Relaxed surfaces of ScZrPt6 (P63/mmc)

Miller indices refer to the conventional cell with roughly a = 5.7 Å, c = 9.3 Å. A slab's termination, or an adsorbate's site, needn't be the most stable one. Unless it was free, the lattice is the bulk crystal's, which may come from another functional.

A (0001) slab (12 Pt, 2 Sc and 2 Zr atoms), relaxed in RPBE with the first 8 atoms held:
16
Lattice="5.7259 0 0 -2.8629 4.9587 0 0 0 22.0498" pbc="T T F"
Sc 0 0 9.85
Pt 2.863 0 9.85
Pt -1.431 2.479 9.85
Pt 1.431 2.479 9.85
Pt 1.467 0.847 12.2
Pt 4.259 0.847 12.2
Zr 0 3.306 12.2
Pt 2.863 3.265 12.2
Pt 0 1.613 7.538
Pt -1.466 4.152 7.538
Pt 1.466 4.152 7.538
Zr 2.863 1.653 7.564
Sc 0 0 14.474
Pt -1.386 2.505 14.525
Pt 1.386 2.505 14.525
Pt 0 4.907 14.525

A (0001) slab (12 Pt, 2 Sc and 2 Zr atoms), relaxed in RPBE with the first 8 atoms held:
16
Lattice="5.7259 0 0 -2.8629 4.9587 0 0 0 22.0498" pbc="T T F"
Pt 0 1.613 6.288
Zr 2.863 1.653 6.314
Pt -1.466 4.152 6.288
Pt 1.466 4.152 6.288
Sc 0 0 8.6
Pt 2.863 0 8.6
Pt -1.431 2.479 8.6
Pt 1.431 2.479 8.6
Pt 1.453 0.839 10.936
Pt 4.273 0.839 10.936
Pt 2.863 3.281 10.936
Zr 0 3.306 11.096
Sc 0 0 13.218
Pt -1.401 2.497 13.328
Pt 1.401 2.497 13.328
Pt 0 4.923 13.328

A (0001) slab (12 Pt, 2 Sc and 2 Zr atoms), relaxed in RPBE with the first 8 atoms held:
16
Lattice="5.7259 0 0 -2.8629 4.9587 0 0 0 22.0498" pbc="T T F"
Sc 0 0 6.326
Pt -1.386 2.505 6.274
Pt 1.386 2.505 6.274
Pt 0 4.907 6.274
Pt 1.467 0.847 8.6
Pt 4.259 0.847 8.6
Zr 0 3.306 8.6
Pt 2.863 3.265 8.6
Sc 0 0 10.943
Pt 2.863 0.002 10.982
Pt 1.433 2.478 10.982
Pt 4.293 2.478 10.982
Pt 0 1.61 13.279
Zr 2.863 1.653 13.263
Pt -1.469 4.154 13.279
Pt 1.469 4.154 13.279

A (0001) slab with H added as an adsorbate (1 H, 36 Pt, 6 Sc and 6 Zr atoms), relaxed in RPBE with the first 24 atoms held:
49
Lattice="0 9.9175 0 -8.5888 4.9587 0 0 0 22.0498" pbc="T T F"
Pt 0 1.613 6.288
Zr -2.863 1.653 6.314
Pt -7.192 4.152 6.288
Pt -4.26 4.152 6.288
Pt -1.466 4.152 6.288
Zr -5.726 6.612 6.314
Pt -2.863 6.572 6.288
Zr 0 6.612 6.314
Pt -7.123 9.111 6.288
Pt -4.329 9.111 6.288
Pt -1.397 9.111 6.288
Pt -5.726 11.53 6.288
Sc 0 0 8.6
Pt -4.294 2.479 8.6
Pt -1.431 2.479 8.6
Pt -5.726 4.959 8.6
Sc -2.863 4.959 8.6
Pt 0 4.959 8.6
Pt -7.157 7.438 8.6
Pt -4.294 7.438 8.6
Pt -1.431 7.438 8.6
Sc -5.726 9.917 8.6
Pt -2.863 9.917 8.6
Pt -7.157 12.397 8.6
Pt -1.46 0.843 10.936
Pt -2.859 3.282 10.929
Pt -7.145 5.794 10.93
Pt -1.407 5.804 10.933
Pt -5.73 8.234 10.933
Pt -0.002 8.249 10.93
Pt -4.272 10.753 10.929
Pt -4.332 5.792 10.952
Pt -7.183 10.773 10.952
Zr -5.727 3.307 11.093
Zr -8.587 8.27 11.1
Zr -2.867 8.26 11.1
Sc -0.023 0.013 13.203
Sc -2.842 4.958 13.213
Sc -5.715 9.899 13.213
Pt -4.292 2.478 13.293
Pt -1.391 2.503 13.329
Pt -5.708 4.943 13.345
Pt -4.261 7.448 13.329
Pt -7.191 7.461 13.33
Pt -1.468 7.456 13.33
Pt -8.58 9.884 13.329
Pt -2.863 9.871 13.329
Pt -7.134 12.39 13.345
H -6.632 3.829 14.397

A (0001) slab with H added as an adsorbate (1 H, 36 Pt, 6 Sc and 6 Zr atoms), relaxed in RPBE with the first 24 atoms held:
49
Lattice="0 9.9175 0 -8.5888 4.9587 0 0 0 22.0498" pbc="T T F"
Pt 0 1.613 6.288
Zr -2.863 1.653 6.314
Pt -7.192 4.152 6.288
Pt -4.26 4.152 6.288
Pt -1.466 4.152 6.288
Zr -5.726 6.612 6.314
Pt -2.863 6.572 6.288
Zr 0 6.612 6.314
Pt -7.123 9.111 6.288
Pt -4.329 9.111 6.288
Pt -1.397 9.111 6.288
Pt -5.726 11.53 6.288
Sc 0 0 8.6
Pt -4.294 2.479 8.6
Pt -1.431 2.479 8.6
Pt -5.726 4.959 8.6
Sc -2.863 4.959 8.6
Pt 0 4.959 8.6
Pt -7.157 7.438 8.6
Pt -4.294 7.438 8.6
Pt -1.431 7.438 8.6
Sc -5.726 9.917 8.6
Pt -2.863 9.917 8.6
Pt -7.157 12.397 8.6
Pt -1.458 0.842 10.933
Pt -2.866 3.282 10.936
Pt -7.135 5.794 10.936
Pt -4.317 5.794 10.936
Pt -1.405 5.801 10.933
Pt -5.726 8.233 10.933
Pt -7.176 10.759 10.936
Pt -4.275 10.759 10.936
Pt -8.586 13.199 10.936
Zr -5.726 3.306 11.091
Zr 0 3.306 11.102
Zr -2.863 8.265 11.102
Sc -0.022 0.013 13.204
Sc -2.841 4.971 13.204
Sc -5.726 9.892 13.204
Pt -4.306 2.486 13.346
Pt -1.403 2.505 13.329
Pt -5.726 4.946 13.346
Pt -7.194 7.45 13.329
Pt -4.258 7.45 13.329
Pt -1.46 7.464 13.329
Pt -8.581 9.88 13.329
Pt -2.871 9.88 13.329
Pt -7.146 12.403 13.346
H -5.726 3.306 14.295

A (0001) slab with H added as an adsorbate (1 H, 36 Pt, 6 Sc and 6 Zr atoms), relaxed in RPBE with the first 24 atoms held:
49
Lattice="0 9.9175 0 -8.5888 4.9587 0 0 0 22.0498" pbc="T T F"
Sc 0 0 6.326
Pt -4.339 2.505 6.274
Pt -1.386 2.505 6.274
Pt -5.726 4.907 6.274
Pt 0 4.907 6.274
Sc -2.863 4.959 6.326
Pt -7.202 7.464 6.274
Pt -4.249 7.464 6.274
Pt -1.477 7.464 6.274
Sc -5.726 9.917 6.326
Pt -2.863 9.865 6.274
Pt -7.112 12.423 6.274
Pt -1.467 0.847 8.6
Zr -5.726 3.306 8.6
Pt -2.863 3.265 8.6
Zr 0 3.306 8.6
Pt -7.122 5.806 8.6
Pt -4.33 5.806 8.6
Pt -1.396 5.806 8.6
Pt -5.726 8.224 8.6
Pt 0 8.224 8.6
Zr -2.863 8.265 8.6
Pt -7.193 10.764 8.6
Pt -4.259 10.764 8.6
Sc -2.858 4.963 10.938
Sc -5.727 9.911 10.938
Pt -4.285 2.474 10.974
Pt -1.426 2.471 10.986
Sc -8.585 4.956 10.958
Pt -5.72 4.957 10.978
Pt -0.001 4.96 10.977
Pt -7.164 7.416 10.993
Pt -4.296 7.438 10.977
Pt -1.416 7.455 10.993
Pt -2.853 9.917 10.986
Pt -7.153 12.392 10.978
Zr -2.893 1.671 13.247
Pt -7.161 4.134 13.266
Pt -4.246 4.155 13.276
Pt -1.469 4.159 13.275
Pt -8.562 6.596 13.324
Zr -5.708 6.61 13.26
Pt -2.861 6.574 13.274
Pt -7.124 9.108 13.274
Pt -4.337 9.11 13.275
Pt -1.405 9.076 13.324
Pt -5.722 11.517 13.276
Zr -8.578 11.556 13.26
H -0.968 0.559 14.366

A (0001) slab with H added as an adsorbate (1 H, 36 Pt, 6 Sc and 6 Zr atoms), relaxed in RPBE with the first 24 atoms held:
49
Lattice="0 9.9175 0 -8.5888 4.9587 0 0 0 22.0498" pbc="T T F"
Sc 0 0 6.326
Pt -4.339 2.505 6.274
Pt -1.386 2.505 6.274
Pt -5.726 4.907 6.274
Pt 0 4.907 6.274
Sc -2.863 4.959 6.326
Pt -7.202 7.464 6.274
Pt -4.249 7.464 6.274
Pt -1.477 7.464 6.274
Sc -5.726 9.917 6.326
Pt -2.863 9.865 6.274
Pt -7.112 12.423 6.274
Pt -1.467 0.847 8.6
Zr -5.726 3.306 8.6
Pt -2.863 3.265 8.6
Zr 0 3.306 8.6
Pt -7.122 5.806 8.6
Pt -4.33 5.806 8.6
Pt -1.396 5.806 8.6
Pt -5.726 8.224 8.6
Pt 0 8.224 8.6
Zr -2.863 8.265 8.6
Pt -7.193 10.764 8.6
Pt -4.259 10.764 8.6
Sc -2.86 4.956 10.94
Sc -5.729 9.915 10.94
Sc 0 9.903 10.941
Pt -1.415 2.441 11
Pt -4.276 2.481 10.982
Pt 0 4.947 10.977
Pt -5.721 4.956 10.982
Pt -7.173 7.399 11
Pt -4.313 7.44 10.982
Pt -1.432 7.434 10.979
Pt -2.867 9.914 10.982
Pt -7.156 12.393 10.979
Zr -2.867 1.668 13.263
Pt -4.255 4.166 13.279
Pt -1.468 4.175 13.28
Zr -5.722 6.627 13.263
Pt -2.876 6.58 13.269
Zr 0 6.607 13.253
Pt -7.121 9.133 13.28
Pt -4.334 9.124 13.279
Pt -1.395 9.102 13.26
Pt -5.713 11.539 13.269
Pt -7.194 14.061 13.26
Pt 0 1.685 13.391
H 0 1.271 14.919

A (0001) slab with CO added as an adsorbate (1 C, 1 O, 36 Pt, 6 Sc and 6 Zr atoms), relaxed in RPBE with the first 24 atoms held:
50
Lattice="0 9.9175 0 -8.5888 4.9587 0 0 0 22.0498" pbc="T T F"
Pt 0 1.613 6.288
Zr -2.863 1.653 6.314
Pt -7.192 4.152 6.288
Pt -4.26 4.152 6.288
Pt -1.466 4.152 6.288
Zr -5.726 6.612 6.314
Pt -2.863 6.572 6.288
Zr 0 6.612 6.314
Pt -7.123 9.111 6.288
Pt -4.329 9.111 6.288
Pt -1.397 9.111 6.288
Pt -5.726 11.53 6.288
Sc 0 0 8.6
Pt -4.294 2.479 8.6
Pt -1.431 2.479 8.6
Pt -5.726 4.959 8.6
Sc -2.863 4.959 8.6
Pt 0 4.959 8.6
Pt -7.157 7.438 8.6
Pt -4.294 7.438 8.6
Pt -1.431 7.438 8.6
Sc -5.726 9.917 8.6
Pt -2.863 9.917 8.6
Pt -7.157 12.397 8.6
Pt -1.464 0.845 10.935
Pt -2.871 3.286 10.943
Pt -7.136 5.788 10.943
Pt -4.315 5.788 10.943
Pt -1.399 5.804 10.935
Pt -5.726 8.227 10.935
Pt -7.17 10.761 10.943
Pt -4.282 10.761 10.943
Pt -8.58 13.204 10.943
Zr -5.726 3.306 11.053
Zr 0 3.306 11.1
Zr -2.863 8.265 11.1
Sc -0.058 0.034 13.2
Sc -2.805 4.992 13.2
Sc -5.726 9.85 13.2
Pt -1.407 2.519 13.337
Pt -7.204 7.44 13.337
Pt -4.248 7.44 13.337
Pt -1.456 7.477 13.337
Pt -8.567 9.876 13.337
Pt -2.885 9.876 13.337
Pt -4.304 2.485 13.356
Pt -5.726 4.948 13.356
Pt -7.148 12.402 13.356
C -5.726 3.306 14.714
O -5.726 3.306 15.912

A (0001) slab with CO added as an adsorbate (1 C, 1 O, 36 Pt, 6 Sc and 6 Zr atoms), relaxed in RPBE with the first 24 atoms held:
50
Lattice="0 9.9175 0 -8.5888 4.9587 0 0 0 22.0498" pbc="T T F"
Pt 0 1.613 6.288
Zr -2.863 1.653 6.314
Pt -7.192 4.152 6.288
Pt -4.26 4.152 6.288
Pt -1.466 4.152 6.288
Zr -5.726 6.612 6.314
Pt -2.863 6.572 6.288
Zr 0 6.612 6.314
Pt -7.123 9.111 6.288
Pt -4.329 9.111 6.288
Pt -1.397 9.111 6.288
Pt -5.726 11.53 6.288
Sc 0 0 8.6
Pt -4.294 2.479 8.6
Pt -1.431 2.479 8.6
Pt -5.726 4.959 8.6
Sc -2.863 4.959 8.6
Pt 0 4.959 8.6
Pt -7.157 7.438 8.6
Pt -4.294 7.438 8.6
Pt -1.431 7.438 8.6
Sc -5.726 9.917 8.6
Pt -2.863 9.917 8.6
Pt -7.157 12.397 8.6
Pt -1.461 0.843 10.933
Pt -2.857 3.285 10.929
Pt -7.143 5.782 10.942
Pt -1.399 5.805 10.939
Pt -5.727 8.226 10.939
Pt -4.273 10.748 10.929
Pt -8.579 13.211 10.942
Pt -4.331 5.779 10.962
Pt -7.171 10.777 10.962
Zr -5.72 3.302 11.058
Zr -8.582 8.269 11.097
Zr -2.864 8.255 11.097
Sc -0.071 0.04 13.193
Sc -2.821 4.97 13.209
Sc -5.715 9.875 13.209
Pt -4.283 2.472 13.269
Pt -1.395 2.516 13.326
Pt -4.255 7.44 13.34
Pt -7.201 7.456 13.338
Pt -1.47 7.465 13.338
Pt -8.572 9.882 13.34
Pt -2.877 9.867 13.326
Pt -5.726 4.956 13.381
Pt -7.155 12.397 13.381
C -6.402 3.697 14.831
O -6.424 13.625 16.018

A (0001) slab with CO added as an adsorbate (1 C, 1 O, 36 Pt, 6 Sc and 6 Zr atoms), relaxed in RPBE with the first 24 atoms held:
50
Lattice="0 9.9175 0 -8.5888 4.9587 0 0 0 22.0498" pbc="T T F"
Pt 0 1.613 6.288
Zr -2.863 1.653 6.314
Pt -7.192 4.152 6.288
Pt -4.26 4.152 6.288
Pt -1.466 4.152 6.288
Zr -5.726 6.612 6.314
Pt -2.863 6.572 6.288
Zr 0 6.612 6.314
Pt -7.123 9.111 6.288
Pt -4.329 9.111 6.288
Pt -1.397 9.111 6.288
Pt -5.726 11.53 6.288
Sc 0 0 8.6
Pt -4.294 2.479 8.6
Pt -1.431 2.479 8.6
Pt -5.726 4.959 8.6
Sc -2.863 4.959 8.6
Pt 0 4.959 8.6
Pt -7.157 7.438 8.6
Pt -4.294 7.438 8.6
Pt -1.431 7.438 8.6
Sc -5.726 9.917 8.6
Pt -2.863 9.917 8.6
Pt -7.157 12.397 8.6
Pt -1.439 0.85 10.927
Pt -2.853 3.29 10.925
Pt -1.424 5.809 10.927
Pt -5.726 8.226 10.942
Pt -0.01 8.249 10.925
Pt -7.193 10.756 10.929
Pt -4.259 10.756 10.929
Pt -7.107 5.767 11.01
Pt -4.345 5.767 11.01
Zr -5.726 13.204 11.04
Zr -8.587 8.27 11.088
Zr -2.865 8.27 11.088
Sc -0.051 0.036 13.206
Sc -2.812 4.995 13.206
Sc -5.726 9.921 13.207
Pt -1.406 2.533 13.329
Pt -0.008 4.952 13.318
Pt -7.214 7.519 13.33
Pt -4.238 7.519 13.33
Pt -1.457 7.492 13.329
Pt -2.855 9.911 13.318
Pt -7.136 12.407 13.26
Pt -4.316 12.407 13.26
Pt -5.726 5.073 13.469
C -5.727 4.746 15.302
O -5.727 4.567 16.449
